Relaxed structures: C2/m As2Te3(100) on I-42m Ag2BaGeS4(110)

2 cells of As2Te3(100) on 2 of Ag2BaGeS4(110), with [010] along [001]; the film is strained by −0.5% and −3.9% in the plane and +1.9% along its normal. The learned potential PET-MAD placed the film on the substrate, for up to three pairs of terminations. DFT then relaxed up to 6 Å on each side of the interface, with the rest of the substrate held and the rest of the film rigid, and the same atoms of each slab alone.

The interface (20 Ag, 32 As, 10 Ba, 10 Ge, 40 S and 48 Te atoms), relaxed in r2SCAN+rVV10:
160
Lattice="5.1118 6.1553 0 -7.4117 6.1553 0 0 0 67.2" pbc="T T F"
S 1.585 2.249 6.741
S 0.435 8.405 6.741
Ag -4.413 6.502 6.889
Ag 1.849 6.502 6.889
S -1.505 2.795 8.572
S -2.655 8.951 8.572
Ge -4.862 9.136 8.591
Ge 1.4 9.136 8.591
Ba -1.085 6.091 8.747
Ba -2.235 12.246 8.747
S -4.194 5.138 8.809
S 2.068 5.138 8.809
S -5.674 8.227 10.471
S 0.588 8.227 10.471
Ag -0.881 2.728 11.016
Ag -2.031 8.884 11.016
Ag -4.02 6.48 11.158
Ag 2.242 6.48 11.158
S -1.937 5.157 11.672
S -3.087 11.313 11.672
Ge 0 0 13.482
S -0.608 2.131 13.482
Ba -3.706 3.078 13.482
Ba 2.556 3.078 13.482
S -5.205 5.949 13.482
S 1.056 5.949 13.482
Ge -1.15 6.155 13.482
S -1.758 8.286 13.482
S -1.949 5.193 15.311
S 4.313 5.193 15.311
Ag -0.575 3.078 15.89
Ag -4.281 6.155 15.89
Ag 1.981 6.155 15.89
Ag -1.725 9.233 15.89
S 1.757 2.115 16.47
S 0.607 8.271 16.47
Ba 0 0 18.299
S -1.499 2.871 18.299
Ge -3.706 3.078 18.299
Ge 2.556 3.078 18.299
S -4.314 5.209 18.299
S 1.948 5.209 18.299
Ba -1.15 6.155 18.299
S -2.65 9.027 18.299
S 1.757 2.115 20.128
S 0.607 8.271 20.128
Ag -0.575 3.078 20.708
Ag -4.281 6.155 20.708
Ag 1.981 6.155 20.708
Ag -1.725 9.233 20.708
S -1.949 5.193 21.287
S 4.313 5.193 21.287
Ge 0 0 23.116
S -0.608 2.131 23.116
Ba -3.706 3.078 23.116
Ba 2.556 3.078 23.116
S -5.205 5.949 23.116
S 1.056 5.949 23.116
Ge -1.15 6.155 23.116
S -1.758 8.286 23.116
S -1.92 5.149 24.945
S -3.107 11.311 24.914
Ag 2.209 6.466 25.466
Ag -0.877 2.713 25.605
Ag -3.993 6.357 25.557
Ag -1.928 8.934 25.581
S -5.616 8.174 26.036
S 0.65 8.297 26.162
S 2.083 5.111 27.794
Ba -2.2 12.173 27.808
Ba -1.024 6.078 27.879
Ge -4.774 9.107 27.864
S -2.585 8.941 28.018
S -1.426 2.78 28.058
S -4.136 5.149 28.104
Ge 1.479 9.124 28.081
S -5.76 8.109 29.58
S 0.528 8.214 29.856
Ag 1.981 6.261 30.01
Ag -4.313 6.183 30.339
Te -0.526 0.792 31.685
Te 2.173 4.005 31.671
As -0.226 3.296 32.792
As 2.312 6.348 33.035
Te -3.98 6.425 33.041
Te -1.43 9.502 33.031
As -6.551 5.933 34.131
As -3.955 9.048 34.178
Te -3.033 3.049 34.534
Te -0.465 6.108 34.53
Te 0.715 2.515 35.12
Te 3.35 5.553 35.343
As -0.552 8.781 35.556
As -3.087 5.643 35.676
Te -5.662 5.255 36.662
Te -3.135 8.302 36.672
As -2.058 2.197 36.819
As 0.527 5.323 36.835
Te -1.879 4.691 38.042
Te 0.677 7.769 38.042
Te 1.249 2.059 39.082
Te 3.805 5.136 39.082
As -1.066 1.418 40.307
As 1.49 4.495 40.307
Te -4.895 4.589 40.486
Te -2.339 7.667 40.486
As -4.872 7.18 41.582
As -2.316 10.258 41.582
Te -1.322 4.227 41.913
Te 1.234 7.305 41.913
Te -0.142 0.629 42.655
Te 2.414 3.707 42.655
As -3.997 3.836 42.984
As -1.441 6.913 42.984
Te -3.983 6.424 44.078
Te -1.427 9.502 44.078
As -0.402 3.433 44.257
As 2.154 6.511 44.257
Te -2.72 2.789 45.487
Te -0.164 5.866 45.487
Te -7.003 6.312 46.527
Te -4.447 9.389 46.527
As 0.649 2.593 47.752
As 3.205 5.671 47.752
Te -3.179 5.764 47.931
Te -0.623 8.842 47.931
As -5.712 5.278 49.027
As -3.156 8.356 49.027
Te -2.162 2.325 49.358
Te 0.394 5.402 49.358
Te -5.838 7.96 50.1
Te -3.282 11.037 50.1
As -2.282 5.011 50.429
As 0.274 8.089 50.429
Te -4.823 4.522 51.523
Te -2.268 7.6 51.523
As -1.242 1.531 51.702
As 1.314 4.609 51.702
Te -1.004 3.964 52.932
Te 1.552 7.042 52.932
Te -5.287 7.487 53.972
Te -2.731 10.565 53.972
As -0.191 0.691 55.197
As 2.365 3.768 55.197
Te -4 3.837 55.393
Te -1.444 6.915 55.393
As -3.998 6.441 56.487
As -1.442 9.519 56.487
Te -0.471 3.496 56.891
Te 2.085 6.574 56.891
Te -6.672 6.056 57.525
Te -4.116 9.133 57.525
As -3.155 3.137 57.918
As -0.599 6.215 57.918
Te -3.163 5.74 59.011
Te -0.607 8.818 59.011
As 0.438 2.742 59.242
As 2.994 5.819 59.242
Te -1.908 2.096 60.446
Te 0.648 5.173 60.446

The strained slab of C2/m As2Te3(100) alone (32 As and 48 Te atoms), relaxed in r2SCAN+rVV10:
80
Lattice="5.1118 6.1553 0 -7.4117 6.1553 0 0 0 43.2" pbc="T T F"
Te -0.358 0.804 7.21
Te 2.198 3.881 7.21
As -0.159 3.24 8.401
As 2.397 6.317 8.401
Te -3.966 6.401 8.62
Te -1.411 9.478 8.621
As -6.527 5.928 9.7
As -3.972 9.005 9.7
Te -3.001 2.998 10.095
Te -0.446 6.076 10.094
Te 0.77 2.467 10.741
Te 3.327 5.545 10.741
As -3.1 5.681 11.137
As -0.544 8.759 11.137
Te -5.67 5.213 12.213
Te -3.114 8.291 12.213
As -2.047 2.209 12.417
As 0.508 5.288 12.416
Te -1.857 4.652 13.629
Te 0.699 7.73 13.629
Te 1.271 2.02 14.67
Te 3.827 5.098 14.67
As -1.044 1.379 15.895
As 1.512 4.457 15.895
Te -4.873 4.55 16.074
Te -2.317 7.628 16.074
As -4.85 7.142 17.169
As -2.294 10.219 17.169
Te -1.3 4.189 17.501
Te 1.256 7.266 17.501
Te -0.119 0.591 18.243
Te 2.436 3.668 18.243
As -3.975 3.797 18.572
As -1.419 6.875 18.572
Te -3.961 6.386 19.666
Te -1.405 9.463 19.666
As -0.38 3.395 19.845
As 2.176 6.472 19.845
Te -2.697 2.75 21.074
Te -0.141 5.828 21.074
Te -6.981 6.273 22.115
Te -4.425 9.351 22.115
As 0.671 2.554 23.34
As 3.227 5.632 23.34
Te -3.157 5.726 23.519
Te -0.601 8.803 23.519
As -5.69 5.239 24.614
As -3.134 8.317 24.614
Te -2.14 2.286 24.946
Te 0.416 5.364 24.946
Te -5.816 7.921 25.688
Te -3.26 10.999 25.688
As -2.26 4.973 26.017
As 0.296 8.05 26.017
Te -4.801 4.483 27.111
Te -2.245 7.561 27.111
As -1.22 1.492 27.29
As 1.336 4.57 27.29
Te -0.982 3.925 28.519
Te 1.574 7.003 28.519
Te -5.265 7.448 29.56
Te -2.709 10.526 29.56
As -0.169 0.652 30.785
As 2.387 3.73 30.785
Te -3.978 3.798 30.981
Te -1.422 6.876 30.981
As -3.976 6.402 32.075
As -1.42 9.48 32.075
Te -0.449 3.458 32.479
Te 2.107 6.535 32.479
Te -6.65 6.017 33.113
Te -4.094 9.095 33.113
As -3.133 3.098 33.505
As -0.577 6.176 33.505
Te -3.141 5.702 34.599
Te -0.585 8.78 34.599
As 0.46 2.703 34.83
As 3.016 5.781 34.83
Te -1.886 2.057 36.034
Te 0.67 5.135 36.034
